Relaxed structures from a DFT study of C2 adsorbed on Si-terminated tetragonal MoSi2(112)

They can include metastable forms and reference structures, such as a clean host or a free molecule. Learned potentials proposed many of the starting structures, and made any amorphous part.

A slab (C2Mo24Si60), relaxed in rev-vdW-DF2 with the first 48 atoms held:
86
Lattice="12.8556 0 0 -3.222 9.6417 0 0 0 22.5" pbc="T T F"
Si 3.178 3.18 6
Si 9.606 3.18 6
Si -0.039 6.394 6
Si 6.389 6.394 6
Si 3.172 9.608 6
Si 9.6 9.608 6
Si 5.609 2.397 6.673
Si 12.036 2.397 6.673
Si 2.392 5.611 6.673
Si 8.82 5.611 6.673
Si -0.825 8.825 6.673
Si 5.603 8.825 6.673
Mo 1.581 1.583 7.321
Mo 8.009 1.583 7.321
Mo 4.793 4.797 7.321
Mo 11.22 4.797 7.321
Mo 1.576 8.011 7.321
Mo 8.004 8.011 7.321
Si 3.982 0.769 7.968
Si 10.41 0.769 7.968
Si 0.765 3.983 7.968
Si 7.193 3.983 7.968
Si 3.977 7.197 7.968
Si 10.404 7.197 7.968
Si 3.196 3.199 8.641
Si 9.624 3.199 8.641
Si -0.02 6.413 8.641
Si 6.407 6.413 8.641
Si 3.191 9.627 8.641
Si 9.619 9.627 8.641
Mo 5.597 2.385 9.289
Mo 12.024 2.385 9.289
Mo 2.38 5.599 9.289
Mo 8.808 5.599 9.289
Mo -0.836 8.813 9.289
Mo 5.591 8.813 9.289
Si 1.57 1.571 9.937
Si 7.997 1.571 9.937
Si 4.781 4.785 9.937
Si 11.209 4.785 9.937
Si 1.564 7.999 9.937
Si 7.992 7.999 9.937
Si 4 0.787 10.609
Si 10.428 0.787 10.609
Si 0.784 4.001 10.609
Si 7.212 4.001 10.609
Si 3.995 7.215 10.609
Si 10.423 7.215 10.609
Mo 3.181 3.199 11.271
Mo 9.612 3.187 11.292
Mo -0.021 6.411 11.272
Mo 6.392 6.405 11.27
Mo 3.191 9.619 11.274
Mo 9.627 9.619 11.261
Si -0.822 8.831 11.846
Si 5.606 2.395 11.854
Si 12.014 2.422 11.915
Si 2.393 5.61 11.856
Si 8.83 5.614 11.871
Si 5.625 8.809 11.856
Si 7.986 1.626 12.623
Si 1.592 1.591 12.652
Si 4.773 4.817 12.73
Si 1.576 8.017 12.716
Si 7.999 8.013 12.689
Si 11.193 4.781 12.814
Mo 10.485 0.754 13.119
Mo 4.008 0.824 13.176
Mo 0.781 4.024 13.199
Mo 7.213 4.011 13.161
Mo 4.035 7.25 13.226
Mo -2.413 7.265 13.156
Si 6.325 0.054 13.847
Si 3.111 3.212 13.872
Si -0.059 6.414 13.873
Si 6.402 6.419 13.863
Si 9.629 9.609 13.862
Si 9.514 3.451 14.017
Si 5.462 2.675 14.343
Si 2.345 5.776 14.327
Si -0.755 8.85 14.328
Si 8.736 5.85 14.379
Si 5.419 9.163 14.402
Si -0.641 2.239 14.506
C 10.323 2.028 14.988
C 9.662 0.823 15.112

A slab (C2Mo24Si60), relaxed in rev-vdW-DF2 with the first 48 atoms held:
86
Lattice="12.8556 0 0 -3.222 9.6417 0 0 0 22.5" pbc="T T F"
Si 3.178 3.18 6
Si 9.606 3.18 6
Si -0.039 6.394 6
Si 6.389 6.394 6
Si 3.172 9.608 6
Si 9.6 9.608 6
Si 5.609 2.397 6.673
Si 12.036 2.397 6.673
Si 2.392 5.611 6.673
Si 8.82 5.611 6.673
Si -0.825 8.825 6.673
Si 5.603 8.825 6.673
Mo 1.581 1.583 7.321
Mo 8.009 1.583 7.321
Mo 4.793 4.797 7.321
Mo 11.22 4.797 7.321
Mo 1.576 8.011 7.321
Mo 8.004 8.011 7.321
Si 3.982 0.769 7.968
Si 10.41 0.769 7.968
Si 0.765 3.983 7.968
Si 7.193 3.983 7.968
Si 3.977 7.197 7.968
Si 10.404 7.197 7.968
Si 3.196 3.199 8.641
Si 9.624 3.199 8.641
Si -0.02 6.413 8.641
Si 6.407 6.413 8.641
Si 3.191 9.627 8.641
Si 9.619 9.627 8.641
Mo 5.597 2.385 9.289
Mo 12.024 2.385 9.289
Mo 2.38 5.599 9.289
Mo 8.808 5.599 9.289
Mo -0.836 8.813 9.289
Mo 5.591 8.813 9.289
Si 1.57 1.571 9.937
Si 7.997 1.571 9.937
Si 4.781 4.785 9.937
Si 11.209 4.785 9.937
Si 1.564 7.999 9.937
Si 7.992 7.999 9.937
Si 4 0.787 10.609
Si 10.428 0.787 10.609
Si 0.784 4.001 10.609
Si 7.212 4.001 10.609
Si 3.995 7.215 10.609
Si 10.423 7.215 10.609
Mo 6.392 6.397 11.244
Mo 3.188 3.186 11.264
Mo 9.621 3.196 11.289
Mo -0.021 6.401 11.276
Mo 3.18 9.616 11.259
Mo 9.613 9.614 11.303
Si 5.611 2.407 11.844
Si 2.399 5.611 11.848
Si 5.598 8.834 11.848
Si 12.046 2.386 11.871
Si 8.811 5.626 11.853
Si -0.839 8.836 11.851
Si 7.991 7.993 12.608
Si 1.616 1.566 12.731
Si 8.02 1.562 12.723
Si 4.805 4.781 12.738
Si 11.236 4.791 12.695
Si 1.612 7.991 12.71
Mo 4.05 0.825 13.164
Mo 10.452 0.803 13.173
Mo 0.809 4.018 13.176
Mo 7.239 4.026 13.178
Mo -2.41 7.211 13.16
Mo 4.028 7.233 13.168
Si 6.453 6.348 13.84
Si 3.221 3.149 13.867
Si 9.672 3.105 13.878
Si -0.02 6.327 13.89
Si 3.237 9.573 13.863
Si 9.587 9.591 14.053
Si 5.851 2.3 14.313
Si 2.596 5.534 14.317
Si -0.459 8.687 14.286
Si 5.905 8.666 14.322
Si -0.58 2.298 14.359
Si 9.109 5.365 14.352
C 9.557 8.152 15.209
C 9.475 6.875 15.297

A slab (C2Mo24Si60), relaxed in rev-vdW-DF2 with the first 48 atoms held:
86
Lattice="12.8556 0 0 -3.222 9.6417 0 0 0 22.5" pbc="T T F"
Si 3.178 3.18 6
Si 9.606 3.18 6
Si -0.039 6.394 6
Si 6.389 6.394 6
Si 3.172 9.608 6
Si 9.6 9.608 6
Si 5.609 2.397 6.673
Si 12.036 2.397 6.673
Si 2.392 5.611 6.673
Si 8.82 5.611 6.673
Si -0.825 8.825 6.673
Si 5.603 8.825 6.673
Mo 1.581 1.583 7.321
Mo 8.009 1.583 7.321
Mo 4.793 4.797 7.321
Mo 11.22 4.797 7.321
Mo 1.576 8.011 7.321
Mo 8.004 8.011 7.321
Si 3.982 0.769 7.968
Si 10.41 0.769 7.968
Si 0.765 3.983 7.968
Si 7.193 3.983 7.968
Si 3.977 7.197 7.968
Si 10.404 7.197 7.968
Si 3.196 3.199 8.641
Si 9.624 3.199 8.641
Si -0.02 6.413 8.641
Si 6.407 6.413 8.641
Si 3.191 9.627 8.641
Si 9.619 9.627 8.641
Mo 5.597 2.385 9.289
Mo 12.024 2.385 9.289
Mo 2.38 5.599 9.289
Mo 8.808 5.599 9.289
Mo -0.836 8.813 9.289
Mo 5.591 8.813 9.289
Si 1.57 1.571 9.937
Si 7.997 1.571 9.937
Si 4.781 4.785 9.937
Si 11.209 4.785 9.937
Si 1.564 7.999 9.937
Si 7.992 7.999 9.937
Si 4 0.787 10.609
Si 10.428 0.787 10.609
Si 0.784 4.001 10.609
Si 7.212 4.001 10.609
Si 3.995 7.215 10.609
Si 10.423 7.215 10.609
Mo 6.399 6.398 11.244
Mo 3.184 3.185 11.271
Mo 9.626 3.192 11.253
Mo -0.032 6.404 11.265
Mo 3.18 9.63 11.277
Mo 9.615 9.606 11.27
Si 12.036 2.397 11.846
Si 5.598 2.41 11.859
Si 2.399 5.615 11.851
Si 8.816 5.605 11.915
Si -0.836 8.819 11.86
Si 5.599 8.837 11.854
Si -1.596 4.819 12.637
Si 1.599 1.559 12.725
Si 8.027 1.579 12.732
Si 1.573 7.995 12.736
Si 8.021 7.988 12.697
Si 4.792 4.784 12.765
Mo 4.012 0.811 13.199
Mo 10.46 0.796 13.165
Mo 0.8 4.023 13.169
Mo 7.219 4.03 13.18
Mo 4.011 7.247 13.164
Mo 10.438 7.211 13.22
Si 9.717 3.123 13.797
Si 6.425 6.386 13.798
Si 3.216 3.177 13.87
Si -0.008 6.354 13.872
Si 9.627 9.533 13.873
Si 3.231 9.562 13.858
Si -0.511 2.227 14.315
Si 2.557 5.566 14.335
Si -0.61 8.719 14.327
Si 5.868 8.697 14.34
Si 5.847 2.191 14.395
Si 9.013 5.284 14.588
C 6.782 3.332 15.47
C 7.712 4.213 15.486

A slab (C2Mo24Si60), relaxed in rev-vdW-DF2 with the first 48 atoms held:
86
Lattice="12.8556 0 0 -3.222 9.6417 0 0 0 22.5" pbc="T T F"
Si 3.178 3.18 6
Si 9.606 3.18 6
Si -0.039 6.394 6
Si 6.389 6.394 6
Si 3.172 9.608 6
Si 9.6 9.608 6
Si 5.609 2.397 6.673
Si 12.036 2.397 6.673
Si 2.392 5.611 6.673
Si 8.82 5.611 6.673
Si -0.825 8.825 6.673
Si 5.603 8.825 6.673
Mo 1.581 1.583 7.321
Mo 8.009 1.583 7.321
Mo 4.793 4.797 7.321
Mo 11.22 4.797 7.321
Mo 1.576 8.011 7.321
Mo 8.004 8.011 7.321
Si 3.982 0.769 7.968
Si 10.41 0.769 7.968
Si 0.765 3.983 7.968
Si 7.193 3.983 7.968
Si 3.977 7.197 7.968
Si 10.404 7.197 7.968
Si 3.196 3.199 8.641
Si 9.624 3.199 8.641
Si -0.02 6.413 8.641
Si 6.407 6.413 8.641
Si 3.191 9.627 8.641
Si 9.619 9.627 8.641
Mo 5.597 2.385 9.289
Mo 12.024 2.385 9.289
Mo 2.38 5.599 9.289
Mo 8.808 5.599 9.289
Mo -0.836 8.813 9.289
Mo 5.591 8.813 9.289
Si 1.57 1.571 9.937
Si 7.997 1.571 9.937
Si 4.781 4.785 9.937
Si 11.209 4.785 9.937
Si 1.564 7.999 9.937
Si 7.992 7.999 9.937
Si 4 0.787 10.609
Si 10.428 0.787 10.609
Si 0.784 4.001 10.609
Si 7.212 4.001 10.609
Si 3.995 7.215 10.609
Si 10.423 7.215 10.609
Mo 6.408 0.002 11.313
Mo 3.189 3.187 11.277
Mo 9.623 3.198 11.261
Mo -0.021 6.408 11.261
Mo 6.393 6.406 11.274
Mo 9.614 9.61 11.268
Si 5.596 2.401 11.893
Si 12.049 2.385 11.861
Si 2.38 5.582 11.906
Si 8.821 5.618 11.854
Si -0.838 8.814 11.9
Si 5.584 8.824 11.893
Si 1.554 8.031 12.396
Si 8.055 1.648 12.628
Si 1.582 1.562 12.716
Si 4.781 4.8 12.719
Si 11.196 4.774 12.704
Si 7.994 8.001 12.713
Mo 4.037 0.735 13.198
Mo 10.446 0.807 13.168
Mo 0.82 4 13.191
Mo 7.225 4.048 13.17
Mo -2.378 7.225 13.199
Mo 3.912 7.223 13.186
Si -0.001 6.32 13.837
Si 12.737 0.011 13.857
Si 3.239 3.105 13.851
Si 9.573 3.208 13.869
Si 6.349 6.424 13.874
Si 6.555 0.156 14.061
Si 8.826 5.729 14.346
C 1.965 8.572 14.338
Si 5.645 2.511 14.42
Si 11.938 2.623 14.36
Si 5.707 8.836 14.41
Si -1.08 9.179 14.431
Si 2.515 5.506 14.542
C 1.66 7.246 14.486

A slab (C2Mo24Si60), relaxed in rev-vdW-DF2 with the first 48 atoms held:
86
Lattice="12.8556 0 0 -3.222 9.6417 0 0 0 22.5" pbc="T T F"
Si 3.178 3.18 6
Si 9.606 3.18 6
Si -0.039 6.394 6
Si 6.389 6.394 6
Si 3.172 9.608 6
Si 9.6 9.608 6
Si 5.609 2.397 6.673
Si 12.036 2.397 6.673
Si 2.392 5.611 6.673
Si 8.82 5.611 6.673
Si -0.825 8.825 6.673
Si 5.603 8.825 6.673
Mo 1.581 1.583 7.321
Mo 8.009 1.583 7.321
Mo 4.793 4.797 7.321
Mo 11.22 4.797 7.321
Mo 1.576 8.011 7.321
Mo 8.004 8.011 7.321
Si 3.982 0.769 7.968
Si 10.41 0.769 7.968
Si 0.765 3.983 7.968
Si 7.193 3.983 7.968
Si 3.977 7.197 7.968
Si 10.404 7.197 7.968
Si 3.196 3.199 8.641
Si 9.624 3.199 8.641
Si -0.02 6.413 8.641
Si 6.407 6.413 8.641
Si 3.191 9.627 8.641
Si 9.619 9.627 8.641
Mo 5.597 2.385 9.289
Mo 12.024 2.385 9.289
Mo 2.38 5.599 9.289
Mo 8.808 5.599 9.289
Mo -0.836 8.813 9.289
Mo 5.591 8.813 9.289
Si 1.57 1.571 9.937
Si 7.997 1.571 9.937
Si 4.781 4.785 9.937
Si 11.209 4.785 9.937
Si 1.564 7.999 9.937
Si 7.992 7.999 9.937
Si 4 0.787 10.609
Si 10.428 0.787 10.609
Si 0.784 4.001 10.609
Si 7.212 4.001 10.609
Si 3.995 7.215 10.609
Si 10.423 7.215 10.609
Mo 3.191 3.197 11.255
Mo 9.621 3.186 11.282
Mo -0.027 6.41 11.3
Mo 6.391 6.397 11.253
Mo 3.18 9.609 11.256
Mo 9.626 9.634 11.314
Si 5.617 2.403 11.842
Si 2.394 5.617 11.844
Si 8.814 5.595 11.849
Si 5.582 8.836 11.848
Si 12.038 2.394 11.875
Si -0.831 8.829 11.889
Si 1.642 1.634 12.561
Si 7.952 7.931 12.623
Si 4.792 4.774 12.741
Si 11.224 4.789 12.714
Si 1.602 8.011 12.703
Si 8.008 1.56 12.759
Mo 4.031 0.802 13.151
Mo 10.458 0.792 13.181
Mo 0.797 4.02 13.178
Mo 7.228 4.015 13.179
Mo 4.012 7.231 13.176
Mo 10.409 7.223 13.151
Si 3.183 3.126 13.872
Si 9.64 3.148 13.889
Si 6.417 6.34 13.869
Si -0.045 6.387 13.909
Si 9.4 9.377 13.911
Si 3.21 9.583 13.858
Si 5.744 2.337 14.311
Si 2.565 5.533 14.303
Si 9.039 5.512 14.335
Si 5.861 8.683 14.323
Si -0.635 2.376 14.435
Si -0.653 8.802 14.414
C 1.283 0.149 15.402
C 0.408 1.088 15.366
